Relaxed point defects in BaBi2O6 (P63/mcm)

Each is one defect in a periodic cell, named by the atoms that it adds and removes. Nearby atoms may have rearranged, and its site needn't be the most stable one. Unless it was free, the lattice is the bulk crystal's, which may come from another functional.

One Bi vacancy (Ba6Bi11O36, charge -5), loosely relaxed in r2SCAN:
53
Lattice="8.3974 4.8482 0 0 9.6964 0 0 0 11.5914" pbc="T T T"
Bi 2.694 1.677 0.001
Bi 8.393 11.2 0.003
Bi 5.599 12.924 0.056
O 4.767 4.842 1.123
O 4.611 11.424 1.146
O 1.772 6.724 1.171
O 4.492 7.869 1.166
O 2.148 9.644 1.17
O 7.389 12.822 1.157
O 1.884 2.744 1.504
O 7.045 6.658 1.478
O 7.849 9.948 1.486
Ba 0.058 0.18 2.659
Ba 2.612 4.79 2.656
Ba 5.723 9.567 2.659
O 1.745 3.011 4.616
O 4.872 4.851 4.58
O 1.759 6.673 4.635
O 7.331 6.684 4.612
O 4.542 7.892 4.633
O 2.097 9.688 4.641
O 7.729 9.703 4.605
O 4.557 11.493 4.583
O 7.365 12.751 4.584
Bi 5.598 3.233 5.746
Bi 0.002 3.235 5.794
Bi 0 6.484 5.793
Bi 5.578 6.458 5.79
Bi 2.803 8.081 5.839
Bi 2.816 11.306 5.797
O 6.296 4.841 6.947
O 6.635 11.517 6.946
O 1.068 1.84 6.981
O 3.86 3.039 6.952
O 0.671 4.858 6.982
O 3.838 6.642 7.002
O 1.039 7.897 7.005
O 6.654 7.855 6.975
O 3.523 9.701 7.006
Ba 2.674 4.718 8.923
Ba 8.349 5.034 8.924
Ba 5.765 9.652 8.927
O 1.344 1.833 10.106
O 0.57 5.098 10.13
O 6.506 7.614 10.094
O 3.91 3.013 10.414
O 6.265 4.795 10.414
O 3.789 6.582 10.425
O 3.6 9.691 10.436
O 6.629 11.567 10.412
O 0.993 7.985 10.452
Bi 2.803 8.078 11.524
Bi 5.697 6.521 11.581

One Bi vacancy (Ba6Bi11O36, charge -4, atomic moments summing to 0.8 μB), loosely relaxed in r2SCAN:
53
Lattice="8.3974 4.8482 0 0 9.6964 0 0 0 11.5914" pbc="T T T"
Bi 2.697 1.673 0.005
Bi 0.006 6.355 0
Bi 5.598 12.924 0.074
O 4.507 7.898 1.133
O 2.121 9.647 1.148
O 4.804 4.859 1.153
O 1.789 6.711 1.15
O 4.571 11.45 1.179
O 7.387 12.775 1.183
O 1.837 2.765 1.479
O 7.076 6.694 1.46
O 7.878 9.915 1.479
Ba 0.05 0.153 2.699
Ba 2.629 4.806 2.697
Ba 5.713 9.574 2.698
O 1.743 3.007 4.612
O 4.88 4.846 4.581
O 1.751 6.679 4.628
O 7.33 6.687 4.607
O 4.535 7.878 4.626
O 2.103 9.688 4.629
O 7.73 9.704 4.612
O 4.556 11.497 4.588
O 7.362 12.747 4.584
Bi 0.001 3.229 5.795
Bi 5.583 6.453 5.788
Bi 2.796 8.083 5.833
Bi 2.813 11.302 5.795
Bi 8.395 11.338 5.797
Bi 5.605 12.929 5.752
O 1.07 1.84 6.983
O 3.865 3.026 6.957
O 6.288 4.841 6.958
O 0.669 4.857 6.978
O 3.841 6.649 6.995
O 1.041 7.895 7.006
O 6.654 7.852 6.975
O 3.519 9.698 7.003
O 6.641 11.524 6.962
Ba 2.694 4.735 8.881
Ba 8.341 5.015 8.885
Ba 5.752 9.653 8.891
O 1.311 1.868 10.124
O 0.561 5.063 10.141
O 6.557 7.607 10.103
O 3.897 3.032 10.441
O 6.282 4.788 10.436
O 3.825 6.611 10.397
O 0.994 7.953 10.425
O 3.556 9.715 10.404
O 6.612 11.539 10.446
Bi 2.8 8.083 11.509
Bi 5.697 6.516 11.581

One interstitial Ba atom (Ba7Bi12O36, charge +2), loosely relaxed in r2SCAN:
55
Lattice="8.3974 4.8482 0 0 9.6964 0 0 0 11.5914" pbc="T T T"
O 1.72 3.012 1.029
O 7.386 6.654 1.04
O 2.026 9.747 1.033
O 4.526 7.893 1.147
O 7.822 9.671 1.091
O 4.439 11.612 1.073
O 7.308 12.703 1.126
O 4.944 4.886 1.153
O 1.717 6.75 1.152
Ba 2.769 4.851 2.875
Ba 6.65 8.335 2.874
Ba 3.839 9.961 2.875
Ba 8.278 14.385 2.87
O 4.945 4.9 4.595
O 1.724 6.758 4.595
O 4.532 7.905 4.609
O 7.306 12.716 4.615
O 1.713 3.021 4.713
O 7.384 6.659 4.714
O 7.817 9.68 4.65
O 2.026 9.753 4.715
O 4.422 11.647 4.651
Bi 5.585 3.263 5.817
Bi 8.381 11.345 5.811
Bi 5.576 6.472 5.863
Bi 2.769 8.095 5.861
Bi 2.765 1.677 5.972
Bi 0.02 3.26 5.966
O 6.216 4.865 7.039
O 3.854 6.734 7.024
O 1.054 7.846 7.031
O 6.628 7.874 7.035
O 3.464 9.706 7.033
O 6.65 11.572 6.99
O 3.897 3.033 7.086
O 0.628 4.92 7.08
O 1.06 1.894 7.167
Ba 2.798 4.91 8.669
Ba 5.616 9.773 8.668
Ba 8.333 14.484 8.669
O 1.06 1.886 10.166
O 0.622 4.908 10.248
O 3.896 3.027 10.251
O 6.223 4.864 10.306
O 3.851 6.718 10.328
O 1.06 7.834 10.3
O 6.622 7.875 10.314
O 3.459 9.691 10.3
O 6.657 11.579 10.331
Bi 2.766 1.664 11.362
Bi 0.023 3.25 11.37
Bi 5.587 3.256 11.517
Bi 5.578 6.465 11.483
Bi 2.766 8.086 11.482
Bi 8.381 11.336 11.519

One interstitial Bi atom (Ba6Bi13O36, charge +5), loosely relaxed in r2SCAN:
55
Lattice="8.3974 4.8482 0 0 9.6964 0 0 0 11.5914" pbc="T T T"
Bi 0.015 6.45 0.029
Bi 2.812 8.012 0.035
Bi 8.373 8.096 0.035
Bi 5.665 12.932 0.05
O 5.046 4.821 1.271
O 1.664 6.842 1.295
O 7.303 6.786 1.272
O 4.497 7.773 1.254
O 7.964 9.676 1.311
O 7.26 12.527 1.305
O 1.896 2.871 1.385
O 2.165 9.851 1.378
O 4.387 11.447 1.381
Ba 7.992 4.724 2.9
Ba 2.892 5.229 2.896
Ba 5.944 9.358 2.898
Bi 2.819 11.281 2.899
O 1.898 2.87 4.413
O 2.167 9.851 4.42
O 4.388 11.445 4.416
O 5.051 4.822 4.518
O 1.667 6.836 4.503
O 7.305 6.785 4.529
O 4.501 7.78 4.546
O 7.968 9.673 4.488
O 7.255 12.518 4.483
Bi 5.664 12.929 5.741
Bi 5.612 6.447 5.806
Bi 0.014 6.452 5.766
Bi 2.813 8.01 5.762
Bi 8.369 8.097 5.769
Bi 2.814 11.295 5.974
O 3.944 3.005 6.945
O 0.741 4.83 6.931
O 6.319 4.816 6.94
O 1.043 7.92 6.904
O 6.617 11.443 6.891
O 1.045 1.888 6.966
O 3.855 6.643 6.952
O 6.675 7.847 6.97
O 3.453 9.621 6.97
Ba 8.357 4.833 8.694
Ba 2.826 4.887 8.696
Ba 5.662 9.642 8.695
O 1.044 1.883 10.427
O 3.944 3.004 10.439
O 6.319 4.821 10.443
O 3.86 6.654 10.429
O 6.68 7.853 10.424
O 3.456 9.622 10.421
O 0.754 4.826 10.467
O 1.047 7.911 10.476
O 6.616 11.442 10.496
Bi 2.816 11.296 11.415
Bi 5.613 6.45 11.581

One interstitial Bi atom (Ba6Bi13O36, charge +3), loosely relaxed in r2SCAN:
55
Lattice="8.3974 4.8482 0 0 9.6964 0 0 0 11.5914" pbc="T T T"
Bi 5.596 3.246 0.039
Bi 2.789 8.071 0.014
O 7.396 6.653 1
O 1.636 3.037 1.079
O 7.77 9.678 1.055
O 4.954 4.898 1.204
O 1.71 6.74 1.219
O 4.554 7.92 1.204
O 7.304 12.672 1.214
O 4.337 11.63 1.314
O 2.266 9.77 1.387
Ba 2.787 4.814 2.879
Ba 6.694 8.33 2.886
Bi 3.928 10.03 2.869
Ba 8.293 14.407 2.883
O 2.274 9.762 4.37
O 4.351 11.62 4.443
O 1.713 6.733 4.543
O 7.314 12.658 4.547
O 4.968 4.886 4.551
O 4.563 7.898 4.553
O 1.646 3.035 4.686
O 7.77 9.669 4.721
O 7.41 6.644 4.762
Bi 2.802 8.061 5.744
Bi 5.606 12.932 5.719
Bi 2.739 1.673 5.839
Bi 8.396 11.341 5.81
Bi 5.598 6.444 5.864
Bi 0.004 3.272 6.029
O 1.046 7.981 6.887
O 3.44 9.704 6.881
O 3.92 2.965 6.957
O 6.19 4.81 7.012
O 3.833 6.712 6.962
O 6.64 11.566 6.955
O 1.088 1.842 7.12
O 0.696 4.941 7.097
O 6.612 7.854 7.087
Ba 2.916 4.846 8.677
Ba 5.515 9.81 8.677
Ba 8.301 14.487 8.676
O 1.071 1.854 10.231
O 6.177 4.823 10.339
O 0.685 4.952 10.262
O 6.604 7.868 10.272
O 3.905 2.982 10.397
O 3.827 6.731 10.381
O 6.624 11.564 10.409
O 1.028 7.992 10.472
O 3.421 9.715 10.463
Bi 8.392 8.131 11.33
Bi 2.725 1.684 11.507
Bi 5.585 6.459 11.489
Bi 8.387 11.349 11.551

O in place of one Ba atom (Ba5Bi12O37, charge +2, atomic moments summing to 1.7 μB), loosely relaxed in r2SCAN:
54
Lattice="8.3974 4.8482 0 0 9.6964 0 0 0 11.5914" pbc="T T T"
Bi 5.474 3.335 0.02
Bi 0.156 6.404 0.003
Bi 5.621 6.525 0.075
Bi 2.836 8.131 0.065
O 1.818 3.144 1.044
O 1.795 6.698 1.239
O 7.324 6.81 1.245
O 2.145 9.745 1.214
O 7.82 9.722 1.202
O 4.518 11.609 1.205
O 4.897 4.903 1.251
O 4.554 7.911 1.252
O 7.232 12.514 1.792
Ba 2.757 4.794 2.896
Ba 5.67 9.739 2.894
O 7.62 13.165 2.906
O 7.215 12.481 4.013
O 4.9 4.901 4.536
O 7.328 6.806 4.546
O 4.554 7.907 4.534
O 1.793 6.691 4.554
O 2.137 9.741 4.581
O 7.814 9.716 4.585
O 4.513 11.604 4.571
O 1.815 3.145 4.748
Bi 5.623 6.524 5.712
Bi 2.84 8.125 5.72
Bi 2.787 1.622 5.816
Bi 0.011 3.217 5.826
Bi 5.477 3.323 5.757
Bi 0.145 6.399 5.783
O 6.721 11.645 6.715
O 6.317 4.867 6.88
O 3.874 6.693 6.906
O 1.072 7.891 6.911
O 1.062 1.826 7.017
O 6.655 7.861 7.006
O 3.498 9.696 6.983
O 3.899 2.963 7.055
O 0.627 4.845 7.069
Ba 2.829 4.881 8.689
Ba 8.391 4.86 8.686
Ba 5.642 9.785 8.687
O 3.894 2.964 10.323
O 0.63 4.845 10.315
O 1.057 1.822 10.361
O 6.655 7.872 10.385
O 3.497 9.699 10.388
O 6.312 4.876 10.486
O 3.873 6.697 10.474
O 1.072 7.897 10.463
O 6.73 11.657 10.669
Bi 2.781 1.62 11.56
Bi 0.016 3.213 11.558

O in place of one Ba atom (Ba5Bi12O37, charge -2, atomic moments summing to 1.7 μB), loosely relaxed in r2SCAN:
54
Lattice="8.3974 4.8482 0 0 9.6964 0 0 0 11.5914" pbc="T T T"
Bi 8.388 8.03 0.029
Bi 2.762 11.278 0.03
O 4.775 4.932 1.103
O 1.891 6.605 1.108
O 4.587 7.936 1.141
O 1.775 3.068 1.157
O 7.283 6.708 1.205
O 2.175 9.662 1.21
O 7.758 9.671 1.222
O 4.506 11.559 1.217
O 7.369 12.791 1.314
O 7.851 13.644 2.157
Ba 2.786 4.825 2.909
Ba 5.588 9.675 2.904
O 7.317 6.722 4.593
O 4.524 7.838 4.568
O 2.16 9.698 4.594
O 7.709 9.685 4.617
O 4.533 11.52 4.618
O 7.29 12.628 4.596
O 1.783 3.091 4.704
O 4.826 4.827 4.665
O 1.767 6.592 4.667
Bi 5.608 6.459 5.771
Bi 2.789 8.087 5.77
Bi 8.379 8.058 5.811
Bi 2.788 11.287 5.811
Bi 8.383 11.311 5.805
Bi 5.603 12.916 5.806
O 1.061 1.837 7.031
O 3.882 2.957 7.029
O 0.617 4.841 7.029
O 6.259 4.848 7
O 3.875 6.714 6.978
O 1.067 7.845 6.997
O 6.641 7.848 7.023
O 3.477 9.676 7.023
O 6.674 11.561 7.063
Ba 2.81 4.877 8.656
Ba 5.606 9.71 8.698
Ba 8.393 14.535 8.679
O 3.754 2.974 10.342
O 0.694 4.735 10.34
O 6.24 4.899 10.329
O 3.907 6.761 10.318
O 1.134 7.856 10.323
O 6.684 7.886 10.354
O 3.496 9.733 10.359
O 1.004 1.736 10.451
O 6.678 11.591 10.473
Bi 5.465 3.293 11.525
Bi 0.118 6.383 11.527
Bi 5.61 6.51 11.558
Bi 2.836 8.111 11.561

O in place of one Ba atom (Ba5Bi12O37, charge -4), loosely relaxed in r2SCAN:
54
Lattice="8.3974 4.8482 0 0 9.6964 0 0 0 11.5914" pbc="T T T"
Bi 5.588 6.452 0.046
Bi 5.638 12.948 0.005
O 1.753 3.195 1.036
O 1.681 6.438 1.069
O 7.589 9.659 1.095
O 7.366 12.659 1.137
O 4.86 4.816 1.192
O 7.333 6.696 1.197
O 4.578 11.557 1.166
O 4.547 7.792 1.26
O 2.113 9.91 1.429
O 2.854 9.941 2.546
Ba 2.727 4.828 2.876
Ba 5.542 9.703 2.856
O 7.222 6.74 4.579
O 4.436 7.892 4.619
O 7.668 9.691 4.574
O 7.207 12.641 4.594
O 1.733 3.064 4.699
O 4.739 4.827 4.676
O 1.719 6.617 4.668
O 4.454 11.468 4.686
O 1.807 9.699 4.903
Bi 5.526 3.218 5.821
Bi 5.528 6.464 5.777
Bi 2.714 8.087 5.843
Bi 8.319 8.063 5.791
Bi 8.318 11.313 5.784
Bi 2.711 1.602 5.888
O 0.546 4.844 7.01
O 6.223 4.852 6.999
O 3.817 6.699 7.029
O 6.585 7.838 7.018
O 6.598 11.541 7.044
O 0.999 1.92 7.112
O 3.799 3.013 7.063
O 1.02 7.747 7.082
O 3.45 9.68 7.078
Ba 2.687 4.933 8.704
Ba 5.608 9.666 8.714
Ba 8.347 14.506 8.684
O 0.99 7.686 10.207
O 0.498 4.764 10.25
O 6.617 7.791 10.333
O 3.473 9.792 10.299
O 6.577 11.53 10.323
O 1.006 1.784 10.356
O 3.879 3.142 10.364
O 6.325 4.857 10.417
O 3.904 6.662 10.366
Bi 2.83 1.707 11.49
Bi 8.34 8.033 11.549
Bi 8.345 11.257 11.504
Bi 2.754 8.043 11.552

O in place of one Ba atom (Ba5Bi12O37, charge +1, atomic moments summing to 0.9 μB), loosely relaxed in r2SCAN:
54
Lattice="8.3974 4.8482 0 0 9.6964 0 0 0 11.5914" pbc="T T T"
Bi 5.464 3.338 0.007
Bi 0.161 6.401 0.006
Bi 5.629 6.535 0.064
Bi 2.848 8.145 0.064
O 1.817 3.145 1.037
O 4.9 4.905 1.24
O 1.797 6.702 1.241
O 7.347 6.764 1.22
O 4.574 7.919 1.248
O 2.18 9.744 1.219
O 7.811 9.72 1.201
O 4.515 11.619 1.199
O 7.233 12.52 1.789
Ba 2.762 4.789 2.897
Ba 5.64 9.758 2.896
O 7.62 13.169 2.904
O 7.214 12.486 4.009
O 4.901 4.902 4.542
O 4.567 7.919 4.539
O 1.794 6.694 4.555
O 7.347 6.759 4.568
O 2.164 9.74 4.578
O 7.807 9.71 4.587
O 4.505 11.613 4.581
O 1.813 3.141 4.754
Bi 5.628 6.534 5.72
Bi 2.844 8.143 5.727
Bi 2.768 1.602 5.828
Bi 0.004 3.198 5.829
Bi 5.465 3.329 5.768
Bi 0.15 6.396 5.78
O 6.725 11.653 6.713
O 6.299 4.867 6.906
O 3.861 6.682 6.892
O 1.072 7.879 6.923
O 1.052 1.82 7.04
O 6.642 7.893 7.008
O 3.517 9.701 7.011
O 3.884 2.967 7.058
O 0.624 4.842 7.066
Ba 2.827 4.898 8.687
Ba 5.65 9.785 8.687
Ba 8.395 14.542 8.686
O 1.048 1.817 10.345
O 3.881 2.968 10.316
O 0.631 4.845 10.316
O 6.646 7.898 10.373
O 3.521 9.706 10.373
O 6.296 4.874 10.459
O 3.862 6.688 10.486
O 1.079 7.884 10.455
O 6.736 11.665 10.667
Bi 2.767 1.606 11.554
Bi 0.009 3.202 11.553

O in place of one Ba atom (Ba5Bi12O37, charge -1, atomic moments summing to 0.8 μB), loosely relaxed in r2SCAN:
54
Lattice="8.3974 4.8482 0 0 9.6964 0 0 0 11.5914" pbc="T T T"
Bi 5.607 6.498 0.016
Bi 2.823 8.104 0.015
O 1.793 3.105 1.087
O 4.812 4.872 1.131
O 1.813 6.604 1.129
O 7.302 6.745 1.217
O 4.55 7.883 1.206
O 2.179 9.697 1.211
O 7.736 9.717 1.168
O 4.545 11.556 1.167
O 7.326 12.689 1.308
O 7.845 13.59 2.133
Ba 2.786 4.825 2.949
Ba 5.591 9.676 2.939
O 7.302 6.733 4.59
O 4.532 7.853 4.593
O 2.175 9.69 4.591
O 7.728 9.692 4.587
O 4.529 11.538 4.583
O 7.298 12.637 4.586
O 1.778 3.082 4.675
O 4.828 4.845 4.672
O 1.783 6.6 4.678
Bi 5.606 6.467 5.788
Bi 2.797 8.089 5.791
Bi 8.384 8.068 5.792
Bi 2.794 11.294 5.788
Bi 8.388 11.313 5.79
Bi 5.603 12.921 5.786
O 1.072 1.855 7.016
O 3.885 2.959 7.01
O 0.617 4.844 7.015
O 6.247 4.845 7.013
O 3.887 6.732 7.017
O 1.071 7.835 7.015
O 6.663 7.843 7.031
O 3.464 9.693 7.029
O 6.677 11.567 7.045
Ba 2.806 4.862 8.604
Ba 8.395 4.853 8.631
Ba 5.609 9.717 8.656
O 3.831 2.963 10.32
O 0.651 4.798 10.32
O 1.028 1.785 10.395
O 6.29 4.854 10.408
O 3.874 6.71 10.394
O 1.06 7.872 10.403
O 6.658 7.86 10.361
O 3.479 9.696 10.361
O 6.689 11.587 10.514
Bi 5.488 3.284 11.545
Bi 0.1 6.396 11.542
Bi 8.387 8.044 11.582
Bi 2.771 11.285 11.58

O in place of one Ba atom (Ba5Bi12O37, charge -3, atomic moments summing to 0.8 μB), loosely relaxed in r2SCAN:
54
Lattice="8.3974 4.8482 0 0 9.6964 0 0 0 11.5914" pbc="T T T"
Bi 8.39 8.031 0.046
Bi 2.757 11.28 0.047
O 4.759 4.966 1.087
O 1.934 6.603 1.089
O 4.61 7.976 1.092
O 1.76 3.046 1.194
O 7.277 6.687 1.189
O 2.159 9.644 1.193
O 7.756 9.637 1.248
O 4.477 11.539 1.242
O 7.308 12.702 1.512
O 7.845 13.646 2.193
Ba 2.79 4.834 2.871
Ba 5.592 9.682 2.878
O 4.526 7.838 4.549
O 7.321 6.728 4.582
O 2.167 9.706 4.583
O 7.706 9.689 4.623
O 4.54 11.519 4.628
O 7.295 12.64 4.612
O 1.795 3.105 4.707
O 4.821 4.823 4.662
O 1.765 6.592 4.656
Bi 5.609 6.458 5.757
Bi 2.789 8.087 5.755
Bi 8.384 8.06 5.81
Bi 2.79 11.29 5.813
Bi 8.384 11.315 5.811
Bi 5.606 12.92 5.817
O 1.053 1.824 7.026
O 3.881 2.959 7.042
O 0.624 4.841 7.035
O 6.268 4.858 6.998
O 3.871 6.707 6.96
O 1.072 7.856 6.992
O 6.635 7.855 7.009
O 3.487 9.671 7.01
O 6.673 11.556 7.07
Ba 2.812 4.887 8.692
Ba 5.601 9.705 8.717
Ba 8.393 14.529 8.71
O 6.234 4.92 10.295
O 3.928 6.789 10.268
O 1.165 7.859 10.281
O 6.702 7.893 10.344
O 3.493 9.754 10.35
O 3.729 2.996 10.371
O 0.714 4.727 10.364
O 6.66 11.573 10.408
O 1 1.731 10.464
Bi 5.482 3.278 11.525
Bi 0.094 6.397 11.528
Bi 5.61 6.508 11.532
Bi 2.836 8.108 11.532

O in place of one Ba atom (Ba5Bi12O37, charge +3, atomic moments summing to 0.9 μB), loosely relaxed in r2SCAN:
54
Lattice="8.3974 4.8482 0 0 9.6964 0 0 0 11.5914" pbc="T T T"
Bi 2.753 1.613 0.029
Bi 5.629 6.497 0.122
Bi 8.383 8.043 0.051
Bi 2.829 8.087 0.118
O 1.822 3.167 1.097
O 4.592 11.591 1.134
O 7.722 9.787 1.169
O 5.027 4.793 1.262
O 1.647 6.748 1.278
O 7.318 6.784 1.321
O 2.305 9.725 1.331
O 4.496 7.773 1.356
O 7.673 13.328 1.625
Ba 2.839 4.869 2.891
Ba 5.553 9.705 2.893
O 7.766 13.436 2.885
O 7.206 12.499 3.576
O 1.698 6.717 4.538
O 7.338 6.729 4.541
O 4.529 7.806 4.498
O 2.304 9.721 4.506
O 4.977 4.833 4.585
O 7.734 9.763 4.607
O 4.569 11.61 4.642
O 1.807 3.163 4.697
Bi 5.633 6.507 5.73
Bi 2.844 8.066 5.707
Bi 2.761 1.645 5.781
Bi 8.382 8.048 5.769
Bi 5.426 3.312 5.921
Bi 0.141 6.347 5.874
O 6.734 11.655 6.802
O 1.017 1.764 6.93
O 3.866 6.684 6.919
O 1.089 7.875 6.929
O 3.468 9.69 6.921
O 6.248 4.879 7.007
O 6.647 7.878 6.978
O 3.803 2.946 7.115
O 0.643 4.773 7.078
Ba 0.011 0.016 8.707
Ba 2.821 4.928 8.712
Ba 5.621 9.67 8.71
O 3.784 2.934 10.281
O 0.631 4.754 10.305
O 6.242 4.895 10.402
O 1.12 7.848 10.421
O 0.991 1.736 10.493
O 6.626 7.877 10.458
O 3.466 9.675 10.453
O 6.749 11.688 10.528
O 3.845 6.642 10.553
Bi 5.424 3.306 11.452
Bi 0.14 6.353 11.481

O in place of one Bi atom (Ba6Bi11O37, charge +1, atomic moments summing to 1.7 μB), loosely relaxed in r2SCAN:
54
Lattice="8.3974 4.8482 0 0 9.6964 0 0 0 11.5914" pbc="T T T"
Bi 5.388 6.334 0
O 7.754 7.764 0.022
Bi 2.71 8.139 -0.001
Bi 5.607 12.814 0
Bi 0.009 6.382 0.382
O 1.954 3.843 0.496
O 1.93 9.881 0.947
O 7.377 6.844 0.978
O 4.544 7.88 1.123
O 4.237 11.609 1.091
O 4.879 4.77 1.226
O 7.231 12.741 1.314
O 1.757 6.979 1.464
O 7.891 9.756 1.603
Ba 0.051 9.66 2.946
Ba 5.565 9.731 2.898
Ba 2.753 4.885 2.998
O 1.694 2.986 4.531
O 2.175 9.665 4.546
O 4.539 11.577 4.548
O 4.934 4.857 4.587
O 7.31 6.696 4.579
O 4.523 7.824 4.577
O 7.357 12.712 4.642
O 1.722 6.673 4.65
O 7.673 9.712 4.668
Bi 2.795 1.613 5.729
Bi 5.596 3.246 5.788
Bi 5.594 6.464 5.802
Bi 2.812 8.073 5.806
Bi 8.379 8.074 5.787
Bi 8.392 11.31 5.853
O 1.047 1.79 6.903
O 3.838 3.002 6.938
O 3.488 9.717 6.949
O 0.635 4.822 7.047
O 6.237 4.852 7.021
O 3.87 6.693 7.016
O 1.093 7.842 7.034
O 6.659 7.838 7.01
O 6.655 11.584 7.035
Ba 2.807 4.78 8.599
Ba 5.6 9.762 8.64
Ba 0.033 9.669 8.693
O 1.225 1.969 9.955
O 4.135 2.885 10.125
O 3.47 9.58 10.279
O 3.77 6.669 10.373
O 6.319 4.835 10.477
O 0.985 7.56 10.493
O 6.806 7.826 10.614
O 6.729 11.269 10.636
O 1.534 4.625 11.118
Bi 2.732 1.663 11.195

O in place of one Bi atom (Ba6Bi11O37, charge +3), loosely relaxed in r2SCAN:
54
Lattice="8.3974 4.8482 0 0 9.6964 0 0 0 11.5914" pbc="T T T"
Bi 2.94 11.209 0.021
Bi 5.561 3.348 0.07
Bi 5.706 6.529 0.054
O 7.739 6.378 0.936
O 7.686 9.573 0.91
O 1.748 6.572 1.076
O 4.996 4.957 1.274
O 4.613 7.84 1.26
O 2.303 9.634 1.278
O 4.487 11.683 1.325
O 7.321 12.704 1.258
Ba 2.902 4.98 3.082
Ba 0.097 9.602 3.097
Ba 5.565 9.767 3.057
O 1.794 3.053 4.589
O 5.005 4.89 4.628
O 7.389 6.743 4.578
O 1.735 6.828 4.558
O 4.557 7.858 4.572
O 2.257 9.769 4.59
O 7.783 9.754 4.589
O 7.339 12.708 4.631
O 4.585 11.607 4.665
Bi 2.844 1.681 5.833
Bi 0.054 3.287 5.783
Bi 0.049 6.508 5.814
Bi 5.659 6.525 5.795
Bi 2.852 8.14 5.805
Bi 5.644 3.291 5.861
O 1.102 1.908 7.014
O 0.737 4.894 6.996
O 6.278 4.924 7.043
O 3.929 6.766 6.997
O 1.133 7.878 7.006
O 6.72 7.914 6.987
O 3.463 9.749 7.035
O 3.919 3.035 7.07
O 6.763 11.654 7.073
Ba 5.613 9.803 8.54
Ba 2.894 4.957 8.6
Ba 0.02 9.7 8.562
O 4.073 6.822 10.344
O 1.165 7.809 10.309
O 0.285 4.712 10.411
O 6.207 4.927 10.378
O 3.534 9.68 10.394
O 6.598 11.673 10.419
O 3.736 3.118 10.528
O 6.699 8.365 10.689
O 0.933 1.813 10.827
O 7.957 8.734 11.345
O 0.089 0.89 11.486
Bi 8.366 11.482 11.54
Bi 2.886 8.026 11.577

O in place of one Bi atom (Ba6Bi11O37, charge -1), loosely relaxed in r2SCAN:
54
Lattice="8.3974 4.8482 0 0 9.6964 0 0 0 11.5914" pbc="T T T"
Bi 2.712 1.703 0.125
Bi 5.702 6.511 0.111
Bi 8.363 11.216 0.101
O 4.76 4.845 1.083
O 1.873 6.612 1.059
O 4.513 8.01 1.091
O 1.974 9.611 1.062
O 4.638 11.403 1.076
O 7.398 12.86 1.087
O 7.15 6.737 1.426
O 7.826 9.836 1.4
O 1.818 2.797 1.501
Ba 0.004 0.156 2.849
Ba 5.722 9.628 2.842
Ba 2.682 4.799 2.852
O 4.915 4.869 4.63
O 1.725 6.701 4.627
O 4.547 7.868 4.62
O 2.12 9.731 4.627
O 4.54 11.542 4.634
O 7.346 12.734 4.634
O 1.723 3.048 4.709
O 7.353 6.723 4.699
O 7.727 9.696 4.701
Bi 2.802 1.636 5.839
Bi 5.601 3.25 5.815
Bi 5.594 6.481 5.835
Bi 2.801 8.101 5.79
Bi 8.395 11.338 5.841
Bi 0.001 3.253 5.925
O 3.871 3.029 7.042
O 6.273 4.862 7.037
O 3.842 6.703 7.008
O 1.071 7.896 7.011
O 3.489 9.702 7.009
O 6.654 11.559 7.041
O 1.071 1.824 7.075
O 0.694 4.896 7.078
O 6.624 7.885 7.069
Ba 2.851 4.917 8.776
Ba 0.01 9.656 8.779
Ba 5.536 9.735 8.776
O 0.949 2.263 10.212
O 0.385 4.546 10.195
O 4.185 6.965 10.234
O 1.128 7.464 10.233
O 7.084 7.765 10.19
O 3.102 9.858 10.248
O 3.814 3.022 10.408
O 6.27 4.893 10.389
O 6.685 11.543 10.374
O -0.001 3.25 10.763
Bi 2.799 8.089 11.466
Bi 5.595 3.242 11.564

O in place of one Bi atom (Ba6Bi11O37, charge -3), loosely relaxed in r2SCAN:
54
Lattice="8.3974 4.8482 0 0 9.6964 0 0 0 11.5914" pbc="T T T"
Bi 5.639 3.307 0.103
Bi 8.36 11.228 0.134
Bi 5.7 6.577 0.246
O 1.808 9.571 0.705
O 1.892 6.595 1.015
O 4.643 11.397 1.051
O 4.385 7.976 1.179
O 7.439 12.848 1.223
O 4.812 4.876 1.256
O 1.858 2.568 1.434
O 8.001 9.934 1.62
O 6.964 6.993 1.729
Ba 0.185 0.42 2.666
Ba 2.489 4.691 2.701
Ba 5.753 9.562 2.75
O 4.824 4.88 4.648
O 1.739 6.671 4.62
O 2.116 9.707 4.625
O 4.522 11.521 4.62
O 7.329 12.759 4.586
O 1.674 2.984 4.653
O 7.303 6.695 4.702
O 4.55 7.901 4.679
O 7.715 9.686 4.656
Bi 2.788 1.622 5.836
Bi 5.578 3.263 5.766
Bi 2.784 8.083 5.818
Bi 8.376 11.354 5.776
Bi 5.553 6.463 5.867
Bi 8.357 8.087 5.888
O 1.034 1.825 7.023
O 3.847 3.034 7.012
O 6.276 4.844 7.023
O 0.624 4.895 7.037
O 3.784 6.652 7.034
O 1.024 7.908 6.983
O 3.472 9.696 7.021
O 6.637 11.568 6.969
O 6.604 7.879 7.07
Ba 5.668 9.844 8.766
Ba 2.627 4.762 8.892
Ba 0.095 9.733 8.91
O 1.6 1.902 9.814
O 0.066 4.687 10.203
O 1.167 7.422 10.157
O 6.753 7.938 10.34
O 3.651 9.658 10.341
O 3.978 3.191 10.444
O 4.127 6.668 10.353
O 6.707 11.704 10.409
O 6.52 4.99 10.676
O 8.122 8.257 10.717
Bi 2.831 8.02 11.369
Bi 2.751 1.656 11.453
